Relaxed structures: Fm-3m TiN(100) on Cmcm CrB(010)

5 cells of TiN(100) on 5 of CrB(010), with [03-1] along [10-2]; the film is strained by −2.9% and −3.1% in the plane and +1.2% along its normal. The learned potential PET-MAD placed the film on the substrate, for up to three pairs of terminations. DFT then relaxed up to 6 Å on each side of the interface, with the rest of the substrate held and the rest of the film rigid, and the same atoms of each slab alone.

The interface (30 B, 30 Cr, 30 N and 30 Ti atoms), relaxed in r2SCAN+rVV10:
120
Lattice="-5.7972 2.9047 0 -2.8986 -5.8094 0 0 0 35.84" pbc="T T F"
Cr -6.523 -2.906 6.524
Cr -3.624 -2.906 6.524
Cr -6.523 -0.002 6.524
Cr -3.624 -0.002 6.524
Cr -0.726 -0.002 6.524
B -5.072 -4.359 6.954
B -7.971 -1.455 6.954
B -5.072 -1.455 6.954
B -2.173 -1.455 6.954
B -5.072 1.45 6.954
B -3.623 -4.357 8.039
B -6.522 -1.452 8.039
B -3.623 -1.453 8.039
B -0.725 -1.452 8.039
B -3.623 1.452 8.039
Cr -7.97 -2.903 8.685
Cr -5.072 -2.903 8.685
Cr -2.173 -2.903 8.685
Cr -5.071 0.002 8.685
Cr -2.173 0.002 8.685
Cr -3.622 -4.356 10.289
Cr -6.521 -1.452 10.289
Cr -3.622 -1.452 10.289
Cr -6.521 1.453 10.289
Cr -3.622 1.453 10.289
B -7.971 -2.905 10.911
B -5.073 -2.905 10.911
B -2.174 -2.905 10.911
B -5.073 0 10.911
B -2.174 0 10.911
B -6.522 -2.905 11.928
B -3.623 -2.905 11.928
B -6.522 0 11.928
B -3.623 0 11.928
B -0.725 0 11.928
Cr -5.073 -4.353 12.559
Cr -2.176 -4.359 12.556
Cr -5.075 -1.453 12.561
Cr -2.177 -1.452 12.567
Cr -5.071 1.456 12.553
Cr -6.505 -2.897 14.132
Cr -3.627 -2.89 14.188
Cr -6.538 0.014 14.177
Cr -3.618 -0.02 14.186
Cr -0.745 0.001 14.167
B -5.068 -4.37 14.834
B -2.184 -4.34 14.805
B -5.068 -1.433 14.835
B -5.078 1.444 14.786
B -2.194 -1.451 14.874
B -6.525 -1.41 15.834
B -0.741 -1.435 15.835
B -3.615 1.402 15.815
B -3.629 -4.356 15.856
B -3.64 -1.44 15.908
Cr -7.896 -2.917 16.264
Cr -5.161 -2.9 16.377
Cr -5.137 0.074 16.427
Cr -2.212 -2.972 16.452
Cr -2.101 0.018 16.495
Ti -6.041 -1.164 18.42
N -6.304 -3.154 18.481
N -2.262 -3.703 18.557
Ti -4.26 -3.44 18.566
Ti -8.405 -2.885 18.597
N -1.717 0.301 18.568
Ti -3.716 0.615 18.622
N -5.713 0.852 18.592
Ti -1.98 -1.704 18.676
N -3.992 -1.425 18.85
N -4.296 -3.46 20.746
N -8.344 -2.877 20.716
N -6.039 -1.131 20.731
N -3.708 0.622 20.737
Ti -2.262 -3.739 20.8
Ti -6.316 -3.141 20.772
N -1.967 -1.715 20.765
Ti -4.013 -1.424 20.803
Ti -1.685 0.319 20.782
Ti -5.724 0.876 20.796
N -2.264 -3.746 22.917
Ti -4.287 -3.459 22.906
N -6.322 -3.162 22.909
Ti -8.353 -2.872 22.875
Ti -1.966 -1.713 22.885
Ti -6.039 -1.134 22.915
N -1.684 0.321 22.916
Ti -3.711 0.619 22.885
N -5.739 0.902 22.926
N -4.004 -1.422 22.951
N -4.291 -3.455 25.038
N -8.349 -2.874 25.038
N -1.972 -1.713 25.038
N -6.03 -1.132 25.038
N -3.712 0.611 25.038
Ti -2.263 -3.745 25.07
Ti -6.321 -3.164 25.07
Ti -4.003 -1.421 25.07
Ti -1.684 0.321 25.07
Ti -5.742 0.902 25.07
N -2.265 -3.748 27.19
Ti -4.296 -3.457 27.167
N -6.323 -3.167 27.19
Ti -8.354 -2.877 27.167
Ti -1.977 -1.715 27.167
N -4.004 -1.424 27.19
Ti -6.035 -1.134 27.167
N -1.685 0.319 27.19
Ti -3.716 0.609 27.167
N -5.743 0.9 27.19
Ti -2.264 -3.748 29.2
Ti -6.322 -3.167 29.2
Ti -4.004 -1.424 29.2
Ti -1.685 0.319 29.2
Ti -5.743 0.9 29.2
N -4.293 -3.455 29.418
N -8.351 -2.874 29.418
N -1.974 -1.713 29.418
N -6.032 -1.132 29.418
N -3.713 0.611 29.418

The strained slab of Fm-3m TiN(100) alone (30 N and 30 Ti atoms), relaxed in r2SCAN+rVV10:
60
Lattice="-5.7972 2.9047 0 -2.8986 -5.8094 0 0 0 24" pbc="T T F"
N -2.298 -3.718 6.584
N -6.356 -3.137 6.584
N -4.037 -1.394 6.584
N -1.719 0.349 6.584
N -5.777 0.93 6.584
Ti -4.327 -3.427 6.787
Ti -8.385 -2.846 6.787
Ti -2.008 -1.684 6.787
Ti -6.066 -1.103 6.787
Ti -3.748 0.639 6.787
Ti -2.298 -3.717 8.827
N -4.327 -3.427 8.773
Ti -6.356 -3.137 8.827
N -8.385 -2.846 8.773
N -2.008 -1.684 8.773
Ti -4.037 -1.394 8.827
N -6.066 -1.103 8.773
Ti -1.719 0.349 8.827
N -3.748 0.639 8.773
Ti -5.777 0.93 8.827
Ti -4.327 -3.427 10.876
Ti -8.386 -2.846 10.876
Ti -2.009 -1.684 10.876
Ti -6.067 -1.103 10.876
Ti -3.748 0.639 10.876
N -2.298 -3.718 10.959
N -6.356 -3.137 10.959
N -4.037 -1.394 10.959
N -1.719 0.349 10.959
N -5.777 0.93 10.959
Ti -2.298 -3.717 13.088
N -4.326 -3.427 13.056
Ti -6.356 -3.136 13.088
N -8.384 -2.846 13.056
N -2.008 -1.685 13.056
Ti -4.038 -1.393 13.088
N -6.066 -1.104 13.056
Ti -1.719 0.349 13.088
N -3.747 0.639 13.056
Ti -5.777 0.93 13.088
N -2.3 -3.72 15.207
Ti -4.331 -3.429 15.184
N -6.358 -3.139 15.207
Ti -8.389 -2.849 15.184
Ti -2.012 -1.687 15.184
N -4.039 -1.396 15.207
Ti -6.07 -1.106 15.184
N -1.72 0.347 15.207
Ti -3.751 0.637 15.184
N -5.778 0.928 15.207
Ti -2.3 -3.72 17.217
Ti -6.358 -3.139 17.217
Ti -4.039 -1.396 17.217
Ti -1.72 0.347 17.217
Ti -5.778 0.928 17.217
N -4.328 -3.427 17.435
N -8.386 -2.846 17.435
N -2.009 -1.685 17.435
N -6.067 -1.104 17.435
N -3.748 0.639 17.435

The interface (30 B, 30 Cr, 30 N and 30 Ti atoms), relaxed in r2SCAN+rVV10:
120
Lattice="-5.7972 2.9047 0 -2.8986 -5.8094 0 0 0 38.4" pbc="T T F"
B -6.52 -2.905 7.526
B -3.621 -2.905 7.526
B -6.52 0 7.526
B -3.621 0 7.526
B -0.722 0 7.526
Cr -5.07 -4.357 7.877
Cr -7.969 -1.453 7.877
Cr -5.07 -1.452 7.877
Cr -2.172 -1.452 7.877
Cr -5.07 1.452 7.877
Cr -6.522 -2.906 9.603
Cr -3.623 -2.906 9.603
Cr -6.522 -0.002 9.603
Cr -3.623 -0.002 9.603
Cr -0.725 -0.002 9.603
B -5.073 -4.358 10.154
B -2.174 -4.358 10.154
B -5.073 -1.454 10.154
B -2.174 -1.454 10.154
B -5.073 1.451 10.154
B -3.624 -4.357 11.212
B -6.522 -1.453 11.212
B -3.624 -1.453 11.212
B -0.725 -1.453 11.212
B -3.624 1.452 11.212
Cr -7.971 -2.905 11.829
Cr -5.073 -2.905 11.829
Cr -2.174 -2.905 11.829
Cr -5.073 0 11.829
Cr -2.174 0 11.829
Cr -3.615 -1.455 13.439
Cr -6.52 1.453 13.444
Cr -3.624 1.46 13.447
Cr -3.604 -4.357 13.459
Cr -6.537 -1.462 13.457
B -7.969 -2.901 14.104
B -5.066 -2.917 14.078
B -2.174 -2.913 14.097
B -5.072 0.007 14.068
B -2.166 0.005 14.076
B -6.515 -2.919 15.125
B -3.614 -2.902 15.123
B -6.521 -0.009 15.101
B -3.624 0.01 15.084
B -0.722 0.001 15.116
Cr -5.073 -1.459 15.649
Cr -5.039 -4.363 15.702
Cr -2.156 -1.447 15.686
Cr -5.099 1.467 15.708
Cr -7.977 -1.466 15.793
Cr -6.523 -0.014 17.335
Cr -3.626 0.012 17.265
Cr -6.53 -2.881 17.398
Cr -3.6 -2.93 17.446
B -5.045 -1.442 17.672
B -2.21 -1.443 17.738
Cr -0.733 -0.033 17.716
B -5.068 -4.358 17.785
B -5.047 1.429 17.812
B -7.746 -1.395 18.542
Ti -3.223 0.099 19.623
Ti -1.503 -2.194 19.764
Ti -5.554 -1.602 19.816
Ti -3.887 -3.96 19.939
N -1.189 -0.187 20.006
Ti -4.94 2.397 19.981
N -7.61 -1.328 20.108
N -5.849 -3.684 20.245
N -3.539 -1.883 20.231
N -5.249 0.384 20.256
N -3.818 -3.956 22.214
N -1.5 -2.208 22.23
Ti -3.531 -1.916 22.217
N -5.564 -1.634 22.249
Ti -5.26 0.398 22.238
N -4.985 2.442 22.213
Ti -5.851 -3.67 22.257
Ti -7.589 -1.328 22.254
Ti -1.219 -0.184 22.272
N -3.236 0.113 22.296
Ti -3.82 -3.95 24.379
N -5.848 -3.663 24.428
Ti -1.502 -2.21 24.397
N -3.528 -1.919 24.425
Ti -5.557 -1.626 24.407
N -7.587 -1.339 24.404
N -1.21 -0.176 24.404
Ti -3.239 0.108 24.412
N -5.271 0.402 24.427
Ti -4.977 2.436 24.377
N -3.818 -3.953 26.541
N -1.499 -2.21 26.541
N -5.557 -1.629 26.541
N -3.238 0.114 26.541
N -4.977 2.437 26.541
Ti -5.848 -3.662 26.573
Ti -3.529 -1.919 26.573
Ti -7.587 -1.338 26.573
Ti -1.21 -0.176 26.573
Ti -5.268 0.405 26.573
Ti -3.822 -3.955 28.67
N -5.849 -3.664 28.692
Ti -1.503 -2.212 28.67
N -3.531 -1.922 28.692
Ti -5.561 -1.631 28.67
N -7.589 -1.341 28.692
N -1.212 -0.179 28.692
Ti -3.242 0.112 28.67
N -5.27 0.402 28.692
Ti -4.981 2.435 28.67
Ti -5.849 -3.664 30.703
Ti -3.53 -1.922 30.703
Ti -7.588 -1.341 30.703
Ti -1.211 -0.179 30.703
Ti -5.269 0.402 30.703
N -3.819 -3.953 30.921
N -1.5 -2.21 30.921
N -5.558 -1.629 30.921
N -3.24 0.114 30.921
N -4.979 2.437 30.921
